Relaxed structures from a DFT study of the reaction BH3(g) → BH2* + H* (dissociative adsorption) at two neighbouring top atoms (bare Si and bare Si) on otherwise H-covered Si(111)

They can include metastable forms and reference structures, such as a clean host or a free molecule. Learned potentials proposed many of the starting structures, and made any amorphous part.

A slab (H16Si72), relaxed in r2SCAN+rVV10 with the first 27 atoms held:
88
Lattice="11.5311 0 0 -5.7655 9.9862 0 0 0 27.5" pbc="T T F"
H 0 0 6
H 3.844 0 6
H 7.687 0 6
H -1.922 3.329 6
H 1.922 3.329 6
H 5.765 3.329 6
H -3.844 6.657 6
H 0 6.657 6
H 3.844 6.657 6
Si 0 0 7.49
Si 3.844 0 7.49
Si 7.687 0 7.49
Si -1.922 3.329 7.49
Si 1.922 3.329 7.49
Si 5.765 3.329 7.49
Si -3.844 6.657 7.49
Si 0 6.657 7.49
Si 3.844 6.657 7.49
Si 0 2.219 8.275
Si 3.844 2.219 8.275
Si 7.687 2.219 8.275
Si -1.922 5.548 8.275
Si 1.922 5.548 8.275
Si 5.766 5.548 8.275
Si -3.844 8.877 8.275
Si 0 8.877 8.275
Si 3.844 8.877 8.275
Si 0 2.22 10.628
Si 3.844 2.219 10.627
Si 7.688 2.216 10.622
Si -1.922 5.548 10.627
Si 1.921 5.547 10.628
Si 5.761 5.541 10.621
Si -3.839 8.883 10.621
Si 0.003 8.878 10.622
Si 3.847 8.875 10.621
Si 1.923 1.117 11.421
Si 5.767 1.109 11.411
Si 9.611 1.107 11.409
Si 0.001 4.437 11.42
Si 3.837 4.434 11.422
Si 7.685 4.435 11.402
Si -1.92 7.77 11.402
Si 1.925 7.767 11.409
Si 5.775 7.762 11.384
Si 5.788 7.754 13.726
Si 1.92 1.121 13.785
Si 5.769 1.108 13.764
Si 9.616 1.103 13.762
Si -0.017 4.448 13.786
Si 3.833 4.435 13.785
Si 7.677 4.434 13.751
Si -1.922 7.778 13.751
Si 1.931 7.765 13.762
Si 9.595 3.323 14.539
Si -3.831 6.65 14.534
Si -0.001 6.673 14.542
Si 3.867 6.662 14.524
Si 1.927 9.983 14.548
Si 5.774 9.964 14.522
Si 3.846 0.003 14.55
Si 1.892 3.346 14.594
Si 5.763 3.326 14.55
Si -1.898 3.308 16.894
Si 5.786 3.321 16.902
Si -3.812 6.639 16.884
Si 0.034 6.646 16.896
Si 3.886 6.657 16.876
Si -5.743 9.946 16.875
Si -1.903 9.973 16.902
Si 1.939 9.976 16.899
Si 1.94 3.324 17.006
Si 0.022 2.169 17.537
Si 1.977 5.557 17.562
Si 3.884 2.196 17.689
Si 7.708 2.207 17.662
Si -1.888 5.53 17.651
Si 5.796 5.541 17.655
Si -3.82 8.854 17.655
Si 0.021 8.864 17.663
Si 3.86 8.866 17.656
H -1.91 5.541 19.146
H 3.912 2.18 19.183
H 7.706 2.21 19.157
H 5.79 5.556 19.15
H -3.838 8.852 19.15
H 0.016 8.867 19.158
H 3.87 8.862 19.151

A slab (BH19Si72), relaxed in r2SCAN+rVV10 with the first 27 atoms held:
92
Lattice="11.5311 0 0 -5.7655 9.9862 0 0 0 27.5" pbc="T T F"
H 0 0 6
H 3.844 0 6
H 7.687 0 6
H -1.922 3.329 6
H 1.922 3.329 6
H 5.765 3.329 6
H -3.844 6.657 6
H 0 6.657 6
H 3.844 6.657 6
Si 0 0 7.49
Si 3.844 0 7.49
Si 7.687 0 7.49
Si -1.922 3.329 7.49
Si 1.922 3.329 7.49
Si 5.765 3.329 7.49
Si -3.844 6.657 7.49
Si 0 6.657 7.49
Si 3.844 6.657 7.49
Si 0 2.219 8.275
Si 3.844 2.219 8.275
Si 7.687 2.219 8.275
Si -1.922 5.548 8.275
Si 1.922 5.548 8.275
Si 5.766 5.548 8.275
Si -3.844 8.877 8.275
Si 0 8.877 8.275
Si 3.844 8.877 8.275
Si 0 2.219 10.624
Si 3.845 2.219 10.624
Si 7.688 2.219 10.624
Si -1.921 5.547 10.625
Si 1.922 5.547 10.625
Si 5.767 5.548 10.625
Si -3.843 8.879 10.624
Si 0.001 8.876 10.624
Si 3.844 8.876 10.624
Si 1.923 1.112 11.412
Si 5.767 1.109 11.41
Si 9.61 1.109 11.41
Si 0.001 4.437 11.411
Si 3.845 4.437 11.411
Si 7.689 4.437 11.411
Si -1.922 7.767 11.407
Si 1.923 7.766 11.41
Si 5.768 7.767 11.408
Si 1.923 1.113 13.767
Si 5.767 1.108 13.763
Si 9.61 1.109 13.763
Si 0 4.439 13.765
Si 3.847 4.439 13.764
Si 7.689 4.436 13.764
Si -1.923 7.767 13.758
Si 1.923 7.765 13.763
Si 5.768 7.768 13.759
Si 0.002 -0.001 14.547
Si -3.842 6.656 14.547
Si -0.002 6.659 14.546
Si 3.849 6.658 14.546
Si -1.92 9.984 14.546
Si 1.924 9.984 14.549
Si -1.92 3.327 14.553
Si 1.924 3.334 14.556
Si 5.767 3.326 14.552
Si 1.924 3.333 16.915
Si 5.77 3.323 16.905
Si 9.61 3.324 16.906
Si -0.005 6.649 16.894
Si 3.854 6.647 16.895
Si -3.841 6.654 16.898
Si -5.763 9.982 16.898
Si -1.921 9.983 16.896
Si 1.924 9.977 16.9
Si 0.001 2.213 17.667
Si 3.848 2.212 17.667
Si 7.69 2.208 17.665
Si -1.922 5.543 17.667
Si 5.773 5.541 17.667
Si 1.924 5.581 17.691
Si -3.841 8.873 17.66
Si -0.001 8.867 17.657
Si 3.849 8.866 17.657
H -0.007 2.199 19.162
H 3.859 2.193 19.161
H 7.689 2.208 19.161
H -1.929 5.55 19.162
H 5.777 5.546 19.162
H -3.84 8.876 19.156
H 0.001 8.862 19.154
H 3.847 8.863 19.154
B 1.923 5.054 19.596
H 2.95 4.81 20.156
H 0.894 4.857 20.17

A slab (BH19Si72), relaxed in r2SCAN+rVV10 with the first 27 atoms held:
92
Lattice="11.5311 0 0 -5.7655 9.9862 0 0 0 27.5" pbc="T T F"
H 0 0 6
H 3.844 0 6
H 7.687 0 6
H -1.922 3.329 6
H 1.922 3.329 6
H 5.765 3.329 6
H -3.844 6.657 6
H 0 6.657 6
H 3.844 6.657 6
Si 0 0 7.49
Si 3.844 0 7.49
Si 7.687 0 7.49
Si -1.922 3.329 7.49
Si 1.922 3.329 7.49
Si 5.765 3.329 7.49
Si -3.844 6.657 7.49
Si 0 6.657 7.49
Si 3.844 6.657 7.49
Si 0 2.219 8.275
Si 3.844 2.219 8.275
Si 7.687 2.219 8.275
Si -1.922 5.548 8.275
Si 1.922 5.548 8.275
Si 5.766 5.548 8.275
Si -3.844 8.877 8.275
Si 0 8.877 8.275
Si 3.844 8.877 8.275
Si 0.001 2.22 10.625
Si 3.846 2.22 10.625
Si 7.687 2.219 10.623
Si -1.922 5.549 10.623
Si 5.763 5.547 10.627
Si 1.923 5.55 10.624
Si -3.842 8.874 10.621
Si 0.002 8.877 10.624
Si 3.843 8.875 10.623
Si 1.924 1.106 11.402
Si 5.767 1.11 11.411
Si 9.61 1.109 11.406
Si 0.001 4.44 11.407
Si 3.84 4.436 11.417
Si 7.689 4.437 11.409
Si -1.92 7.767 11.409
Si 1.923 7.767 11.414
Si 5.767 7.77 11.41
Si 1.933 1.104 13.755
Si 5.769 1.112 13.763
Si 9.603 1.105 13.761
Si 3.848 4.447 13.774
Si 7.673 4.446 13.763
Si 0.003 4.454 13.761
Si 5.761 7.747 13.764
Si -1.914 7.763 13.759
Si 1.926 7.761 13.765
Si -1.918 3.332 14.519
Si 1.912 3.32 14.533
Si -5.761 9.984 14.518
Si -1.913 9.98 14.544
Si 5.764 3.327 14.564
Si -3.836 6.662 14.553
Si 0.004 6.666 14.568
Si 3.842 6.659 14.581
Si 1.92 9.979 14.553
Si 5.77 3.342 16.918
Si 1.996 3.434 16.918
Si 9.577 3.366 16.9
Si 0.069 6.633 16.914
Si 3.802 6.63 16.932
Si 7.692 6.645 16.903
Si 5.773 9.933 16.901
Si -1.897 9.985 16.89
Si 1.921 9.977 16.903
Si 0.048 2.241 17.203
Si 3.857 2.205 17.67
Si 7.684 2.203 17.666
Si -1.887 5.585 17.67
Si 5.758 5.564 17.681
Si -3.805 8.868 17.657
Si 0.007 8.855 17.67
Si 3.831 8.858 17.674
Si 1.924 5.571 17.888
H -3.836 8.88 19.15
H 3.845 2.2 19.16
H 7.715 2.224 19.158
H -1.93 5.538 19.16
H 5.792 5.554 19.173
H -0.001 8.887 19.162
H 3.866 8.901 19.165
B 1.821 5.318 19.884
H 0.809 4.639 19.966
H 2.828 4.728 20.207
H 1.717 6.425 20.365
